Relaxed surfaces of Nd2Ni4GeP3 (P4mm)

Miller indices refer to the conventional cell with roughly a = 4.0 Å, c = 9.7 Å. A slab's termination, or an adsorbate's site, needn't be the most stable one. Unless it was free, the lattice is the bulk crystal's, which may come from another functional.

A (103) slab (3 Ge, 6 Nd, 12 Ni and 9 P atoms), relaxed in RPBE with the first 10 atoms held:
30
Lattice="4.022 0 0 0 15.5343 0 0 0 21.965" pbc="T T F"
Ni 2.011 13.902 10.293
Ni 0 6.226 10.405
Ge 0 3.84 10.655
P 2.011 11.615 10.665
Nd 2.011 1.452 10.904
Nd 0 9.286 10.986
P 2.011 6.91 11.249
P 0 14.647 11.212
Ni 0 12.34 11.56
Ni 2.011 4.664 11.672
Ge 0 6.832 8.031
Ni 2.011 1.347 8.124
P 2.011 14.608 8.131
Ni 0 9.224 8.189
Nd 2.011 4.575 8.406
P 0 2.262 8.493
P 2.011 10.073 8.538
Nd 0 12.406 8.466
Ni 0 15.455 8.897
Ni 2.011 7.767 9.05
Ni 0 3.147 13.024
Ni 2.011 10.777 12.967
Nd 2.011 13.798 13.414
Ge 0 0.65 13.469
Nd 0 6.189 13.511
P 2.011 8.481 13.459
P 0 11.643 13.733
Ni 2.011 1.755 13.774
P 2.011 3.983 13.803
Ni 0 9.38 13.782

A (103) slab (3 Ge, 6 Nd, 12 Ni and 9 P atoms), relaxed in RPBE with the first 16 atoms held:
30
Lattice="4.022 0 0 0 15.5343 0 0 0 21.965" pbc="T T F"
Ge 0 6.832 6.781
Ni 2.011 1.347 6.874
Ni 0 9.224 6.939
P 2.011 14.608 6.881
P 0 2.262 7.243
Nd 2.011 4.575 7.156
Nd 0 12.406 7.216
P 2.011 10.073 7.288
Ni 0 15.455 7.647
Ni 2.011 7.767 7.8
Ni 2.011 13.902 9.043
Ni 0 6.226 9.155
Ge 0 3.84 9.405
P 2.011 11.615 9.415
Nd 2.011 1.452 9.654
Nd 0 9.286 9.736
P 2.011 6.885 9.938
P 0 14.657 9.936
Ni 0 12.369 10.202
Ni 2.011 4.649 10.336
Ni 2.011 10.74 11.731
Ni 0 3.122 11.766
Nd 2.011 13.779 12.13
Ge 0 0.634 12.221
Nd 0 6.177 12.223
P 2.011 8.463 12.233
P 0 11.634 12.403
Ni 2.011 1.739 12.52
P 2.011 3.974 12.494
Ni 0 9.36 12.535

A (103) slab (3 Ge, 6 Nd, 12 Ni and 9 P atoms), relaxed in RPBE with the first 15 atoms held:
30
Lattice="4.022 0 0 0 15.5343 0 0 0 21.965" pbc="T T F"
Ni 2.011 1.755 6.941
P 2.011 3.983 6.912
Ni 0 9.38 6.933
P 0 11.643 6.982
Ge 0 0.65 7.246
Nd 0 6.189 7.204
P 2.011 8.481 7.256
Nd 2.011 13.798 7.301
Ni 0 3.147 7.691
Ni 2.011 10.777 7.748
Ni 2.011 4.664 9.043
Ni 0 12.34 9.155
P 2.011 6.91 9.466
P 0 14.647 9.503
Nd 0 9.286 9.729
Nd 2.011 1.439 9.745
P 2.011 11.601 10
Ge 0 3.883 10.057
Ni 0 6.309 10.328
Ni 2.011 13.88 10.305
Ni 2.011 7.777 11.674
Ni 0 15.483 11.792
P 0 2.284 12.184
P 2.011 10.088 12.178
Nd 0 12.422 12.208
Nd 2.011 4.592 12.299
Ni 2.011 1.371 12.537
Ni 0 9.239 12.526
P 2.011 14.621 12.494
Ge 0 6.849 12.709

A (103) slab with C added as an adsorbate (1 C, 6 Ge, 12 Nd, 24 Ni and 18 P atoms), relaxed in RPBE with the first 30 atoms held:
61
Lattice="8.0441 0 0 0 15.5343 0 0 0 21.965" pbc="T T F"
Ni 2.011 1.755 6.941
Ni 6.033 1.755 6.941
P 2.011 3.983 6.912
P 6.033 3.983 6.912
Ni 0 9.38 6.933
Ni 4.022 9.38 6.933
P 0 11.643 6.982
P 4.022 11.643 6.982
Ge 0 0.65 7.246
Ge 4.022 0.65 7.246
Nd 0 6.189 7.204
Nd 4.022 6.189 7.204
P 2.011 8.481 7.256
P 6.033 8.481 7.256
Nd 2.011 13.798 7.301
Nd 6.033 13.798 7.301
Ni 0 3.147 7.691
Ni 4.022 3.147 7.691
Ni 2.011 10.777 7.748
Ni 6.033 10.777 7.748
Ni 2.011 4.664 9.043
Ni 6.033 4.664 9.043
Ni 0 12.34 9.155
Ni 4.022 12.34 9.155
P 2.011 6.91 9.466
P 6.033 6.91 9.466
P 0 14.647 9.503
P 4.022 14.647 9.503
Nd 0 9.286 9.729
Nd 4.022 9.286 9.729
Nd 2.011 1.432 9.738
Nd 6.032 1.438 9.742
P 2.011 11.626 9.932
P 6.033 11.585 10.013
Ge 4.024 3.874 10.053
Ge 8.042 3.874 10.053
Ni 4.026 6.287 10.304
Ni 8.04 6.287 10.304
Ni 2.012 13.891 10.313
Ni 6.034 13.863 10.291
Ni 2.01 7.649 11.641
Ni 6.032 7.847 11.705
Ni 4.024 15.493 11.783
Ni 8.041 15.493 11.783
P 6.033 10.086 12.13
P 4.028 2.29 12.196
P 8.037 2.29 12.196
Nd 0.027 12.442 12.231
Nd 3.996 12.443 12.231
Nd 2.011 4.574 12.298
Nd 6.032 4.569 12.307
C 2.01 9.346 12.319
Ni 2.01 1.394 12.534
Ni 6.032 1.362 12.54
P 6.033 14.612 12.488
P 2.01 14.666 12.482
Ni 0.126 9.296 12.639
Ni 3.896 9.299 12.64
Ge 4.068 6.835 12.687
Ge 7.996 6.834 12.688
P 2.013 10.563 13.588

A (103) slab with C added as an adsorbate (1 C, 6 Ge, 12 Nd, 24 Ni and 18 P atoms), relaxed in RPBE with the first 30 atoms held:
61
Lattice="8.0441 0 0 0 15.5343 0 0 0 21.965" pbc="T T F"
Ni 2.011 1.755 6.941
Ni 6.033 1.755 6.941
P 2.011 3.983 6.912
P 6.033 3.983 6.912
Ni 0 9.38 6.933
Ni 4.022 9.38 6.933
P 0 11.643 6.982
P 4.022 11.643 6.982
Ge 0 0.65 7.246
Ge 4.022 0.65 7.246
Nd 0 6.189 7.204
Nd 4.022 6.189 7.204
P 2.011 8.481 7.256
P 6.033 8.481 7.256
Nd 2.011 13.798 7.301
Nd 6.033 13.798 7.301
Ni 0 3.147 7.691
Ni 4.022 3.147 7.691
Ni 2.011 10.777 7.748
Ni 6.033 10.777 7.748
Ni 2.011 4.664 9.043
Ni 6.033 4.664 9.043
Ni 0 12.34 9.155
Ni 4.022 12.34 9.155
P 2.011 6.91 9.466
P 6.033 6.91 9.466
P 0 14.647 9.503
P 4.022 14.647 9.503
Nd 0 9.286 9.729
Nd 4.022 9.286 9.729
Nd 6.03 1.438 9.74
Nd 2.033 1.444 9.754
P 2.014 11.637 10.024
P 6.032 11.609 10.002
Ge 0.007 3.871 10.053
Ge 4.025 3.875 10.061
Ni 0.003 6.296 10.33
Ni 4.023 6.305 10.328
Ni 6.023 13.894 10.349
Ni 2.008 13.947 10.449
Ni 2.018 7.754 11.68
Ni 6.042 7.757 11.682
Ni 0.065 15.427 11.743
Ni 4.074 15.36 11.747
P 0.051 2.229 12.194
P 4.041 2.259 12.199
P 2.018 10.068 12.199
P 6.038 10.077 12.223
Nd 4.038 12.4 12.237
Nd 8.037 12.391 12.212
C 1.811 14.702 12.237
Nd 2.031 4.534 12.319
Nd 6.053 4.538 12.311
Ni 6.067 1.314 12.502
Ni 0.007 9.215 12.523
Ni 4.029 9.206 12.532
P 6.115 14.592 12.547
Ni 2.062 1.242 12.627
Ge 0.009 6.819 12.71
Ge 4.035 6.811 12.707
P 2.812 14.836 13.663

A (103) slab (6 Ge, 12 Nd, 24 Ni and 18 P atoms), relaxed in RPBE with the first 30 atoms held:
60
Lattice="8.0441 0 0 0 15.5343 0 0 0 21.965" pbc="T T F"
Ni 2.011 1.755 6.941
Ni 6.033 1.755 6.941
P 2.011 3.983 6.912
P 6.033 3.983 6.912
Ni 0 9.38 6.933
Ni 4.022 9.38 6.933
P 0 11.643 6.982
P 4.022 11.643 6.982
Ge 0 0.65 7.246
Ge 4.022 0.65 7.246
Nd 0 6.189 7.204
Nd 4.022 6.189 7.204
P 2.011 8.481 7.256
P 6.033 8.481 7.256
Nd 2.011 13.798 7.301
Nd 6.033 13.798 7.301
Ni 0 3.147 7.691
Ni 4.022 3.147 7.691
Ni 2.011 10.777 7.748
Ni 6.033 10.777 7.748
Ni 2.011 4.664 9.043
Ni 6.033 4.664 9.043
Ni 0 12.34 9.155
Ni 4.022 12.34 9.155
P 2.011 6.91 9.466
P 6.033 6.91 9.466
P 0 14.647 9.503
P 4.022 14.647 9.503
Nd 0 9.286 9.729
Nd 4.022 9.286 9.729
Nd 6.033 1.439 9.75
Nd 2.011 1.437 9.751
P 2.011 11.598 9.994
P 6.033 11.6 9.994
Ge 0 3.882 10.057
Ge 4.022 3.882 10.057
Ni 4.023 6.307 10.329
Ni 8.043 6.307 10.329
Ni 2.011 13.876 10.303
Ni 6.033 13.878 10.305
Ni 2.011 7.778 11.679
Ni 6.033 7.776 11.678
Ni 0 15.487 11.791
Ni 4.022 15.487 11.792
P 0 2.286 12.193
P 4.022 2.286 12.193
P 2.011 10.085 12.195
P 6.033 10.088 12.181
Nd 0.001 12.427 12.204
Nd 4.021 12.427 12.204
Nd 2.011 4.594 12.299
Nd 6.033 4.595 12.299
Ni 2.011 1.375 12.542
Ni 6.033 1.375 12.541
Ni 4.024 9.238 12.531
Ni 8.042 9.238 12.531
P 2.011 14.625 12.49
P 6.033 14.623 12.494
Ge 0.001 6.849 12.711
Ge 4.021 6.849 12.711
